Relaxed structures: Fm-3m SrCl2(110) on I4/mcm SrS2(112)

3 cells of SrCl2(110) on 2 of SrS2(112), with [1-1-2] along [1-10]; the film is strained by +1.2% and −4.4% in the plane and +2.1% along its normal. The learned potential PET-MAD placed the film on the substrate, for up to three pairs of terminations. DFT then relaxed up to 6 Å on each side of the interface, with the rest of the substrate held and the rest of the film rigid, and the same atoms of each slab alone.

The interface (48 Cl, 56 S and 52 Sr atoms), relaxed in r2SCAN+rVV10:
156
Lattice="0 8.6307 0 -11.5234 0 0 0 0 51.84" pbc="T T F"
S -6.879 6.473 6.587
S -1.118 6.473 6.587
S -7.822 1.102 7.31
S -2.06 1.102 7.31
S -7.817 3.219 7.31
S -2.055 3.219 7.31
Sr -10.738 4.351 7.404
Sr -4.976 4.351 7.404
Sr -10.742 8.599 7.405
Sr -4.98 8.599 7.405
S -8.483 6.478 7.951
S -2.721 6.478 7.951
S -10.265 2.158 9.483
S -4.503 2.158 9.483
Sr -8.138 0.006 10.167
Sr -2.377 0.006 10.167
Sr -8.141 4.313 10.166
Sr -2.379 4.313 10.166
S -11.011 5.419 10.19
S -5.25 5.419 10.19
S -11.007 7.526 10.19
S -5.245 7.526 10.19
S -6.073 2.159 10.896
S -0.312 2.159 10.896
S -7.715 6.473 12.344
S -1.953 6.473 12.344
Sr -11.383 0 13.04
Sr -5.621 0 13.04
S -8.502 1.106 13.04
S -2.74 1.106 13.04
S -8.502 3.209 13.04
S -2.74 3.209 13.04
Sr -11.383 4.315 13.04
Sr -5.621 4.315 13.04
S -9.29 6.473 13.737
S -3.528 6.473 13.737
S -10.947 2.158 15.203
S -5.185 2.158 15.203
Sr -8.854 0 15.9
Sr -3.092 0 15.9
Sr -8.854 4.315 15.9
Sr -3.092 4.315 15.9
S -5.973 5.422 15.9
S -0.211 5.422 15.9
S -5.973 7.524 15.9
S -0.211 7.524 15.9
S -6.76 2.158 16.596
S -0.998 2.158 16.596
S -8.417 6.473 18.062
S -2.656 6.473 18.062
Sr -6.324 0 18.759
Sr -0.562 0 18.759
S -9.205 1.106 18.759
S -3.443 1.106 18.759
S -9.205 3.209 18.759
S -3.443 3.209 18.759
Sr -6.324 4.315 18.759
Sr -0.562 4.315 18.759
S -9.992 6.473 19.456
S -4.231 6.473 19.456
S -5.843 2.142 20.898
S -0.107 2.14 20.899
Sr -9.57 4.306 21.606
Sr -3.783 4.33 21.61
S -6.693 5.432 21.598
S -0.948 5.432 21.643
S -6.686 7.544 21.631
S -0.943 7.544 21.622
Sr -3.799 8.598 21.631
Sr -9.568 8.613 21.661
S -7.443 2.163 22.274
S -1.684 2.198 22.3
S -9.134 6.447 23.832
S -3.501 6.392 23.925
S -9.809 3.161 24.389
S -4.053 3.195 24.386
Sr -6.998 4.231 24.355
Sr -7.026 0.088 24.513
Sr -1.27 0.078 24.463
S -9.901 1.053 24.532
S -4.17 1.08 24.457
Sr -1.142 4.299 24.504
S -10.877 6.559 25
S -5.218 6.512 25.153
Cl -0.863 2.335 26.586
Cl -6.503 2.731 26.909
Sr -3.593 2.065 27.17
Cl -1.75 7.812 27.319
Sr -10.28 8.059 27.461
Cl -7.314 8.217 27.484
Cl -9.181 5.258 27.679
Cl -3.582 4.82 27.914
Sr -6.303 5.51 27.856
Cl -9.479 1.166 29.828
Cl -3.659 1.084 29.883
Sr -2.515 6.633 29.997
Sr -6.566 1.038 30.117
Sr -10.19 4.023 30.105
Cl -11.126 6.873 30.066
Cl -7.205 3.892 30.162
Cl -1.479 3.867 30.194
Cl -5.466 6.899 30.198
Cl -11.162 2.479 32.581
Cl -5.494 2.475 32.581
Sr -2.566 2.475 32.581
Cl -9.335 5.352 32.581
Sr -6.407 5.352 32.581
Cl -3.479 5.356 32.581
Sr -10.248 8.229 32.581
Cl -7.321 8.232 32.581
Cl -1.653 8.229 32.581
Cl -9.335 1.036 35.094
Sr -6.407 1.037 35.094
Cl -3.479 1.04 35.094
Sr -10.248 3.914 35.094
Cl -7.321 3.917 35.094
Cl -1.653 3.913 35.094
Cl -11.162 6.794 35.094
Cl -5.494 6.79 35.094
Sr -2.566 6.791 35.094
Cl -11.162 2.479 37.608
Cl -5.494 2.475 37.608
Sr -2.566 2.475 37.607
Cl -9.335 5.352 37.608
Sr -6.407 5.352 37.607
Cl -3.479 5.356 37.608
Sr -10.248 8.229 37.607
Cl -7.321 8.232 37.608
Cl -1.653 8.229 37.608
Cl -9.335 1.036 40.121
Sr -6.407 1.037 40.12
Cl -3.479 1.04 40.121
Sr -10.248 3.914 40.12
Cl -7.321 3.917 40.121
Cl -1.653 3.913 40.121
Cl -11.162 6.794 40.121
Cl -5.494 6.79 40.121
Sr -2.566 6.791 40.12
Cl -11.174 2.463 42.593
Cl -5.483 2.496 42.59
Cl -3.492 5.34 42.593
Cl -9.324 5.373 42.59
Cl -7.333 8.217 42.593
Cl -1.642 8.25 42.59
Sr -2.567 2.479 42.752
Sr -6.408 5.356 42.752
Sr -10.249 8.232 42.752
Sr -6.409 1.042 44.895
Sr -10.25 3.918 44.895
Sr -2.567 6.795 44.895
Cl -3.496 0.99 45.224
Cl -9.32 1.094 45.228
Cl -7.337 3.867 45.224
Cl -1.638 3.971 45.228
Cl -11.178 6.744 45.224
Cl -5.479 6.848 45.228

The strained slab of Fm-3m SrCl2(110) alone (48 Cl and 24 Sr atoms), relaxed in r2SCAN+rVV10:
72
Lattice="0 8.6307 0 -11.5234 0 0 0 0 32" pbc="T T F"
Cl -11.184 2.401 7.129
Cl -5.484 2.504 7.127
Cl -3.502 5.277 7.127
Cl -9.322 5.38 7.123
Cl -7.341 8.155 7.13
Cl -1.642 8.258 7.126
Sr -2.573 2.453 7.454
Sr -6.416 5.329 7.454
Sr -10.253 8.206 7.454
Sr -6.411 1.012 9.597
Sr -10.253 3.888 9.598
Sr -2.57 6.765 9.594
Cl -9.327 1.031 9.759
Cl -3.494 0.994 9.757
Cl -7.337 3.872 9.757
Cl -1.646 3.908 9.759
Cl -11.176 6.747 9.756
Cl -5.486 6.785 9.759
Cl -11.166 2.45 12.23
Cl -5.498 2.446 12.23
Sr -2.57 2.446 12.229
Cl -9.339 5.323 12.23
Sr -6.411 5.323 12.229
Cl -3.483 5.327 12.23
Sr -10.252 8.2 12.229
Cl -7.324 8.203 12.23
Cl -1.657 8.2 12.23
Cl -9.339 1.007 14.743
Sr -6.411 1.008 14.743
Cl -3.483 1.011 14.743
Sr -10.252 3.885 14.743
Cl -7.324 3.888 14.743
Cl -1.657 3.884 14.743
Cl -11.166 6.765 14.743
Cl -5.498 6.761 14.743
Sr -2.57 6.762 14.743
Cl -11.166 2.45 17.257
Cl -5.498 2.446 17.256
Sr -2.57 2.446 17.256
Cl -9.339 5.323 17.256
Sr -6.411 5.323 17.256
Cl -3.483 5.327 17.257
Sr -10.252 8.2 17.256
Cl -7.324 8.203 17.257
Cl -1.657 8.2 17.256
Cl -9.339 1.007 19.77
Sr -6.411 1.008 19.769
Cl -3.483 1.011 19.77
Sr -10.252 3.885 19.769
Cl -7.324 3.888 19.77
Cl -1.657 3.884 19.77
Cl -11.166 6.765 19.77
Cl -5.498 6.761 19.77
Sr -2.57 6.762 19.769
Cl -11.178 2.434 22.242
Cl -5.487 2.467 22.239
Cl -9.328 5.344 22.239
Cl -3.495 5.311 22.242
Cl -7.337 8.188 22.242
Cl -1.646 8.221 22.239
Sr -2.571 2.45 22.401
Sr -6.412 5.327 22.401
Sr -10.253 8.203 22.401
Sr -6.412 1.012 24.544
Sr -10.254 3.889 24.544
Sr -2.571 6.766 24.544
Cl -3.499 0.961 24.872
Cl -9.324 1.065 24.877
Cl -7.341 3.838 24.872
Cl -1.642 3.942 24.877
Cl -11.182 6.715 24.872
Cl -5.483 6.819 24.877
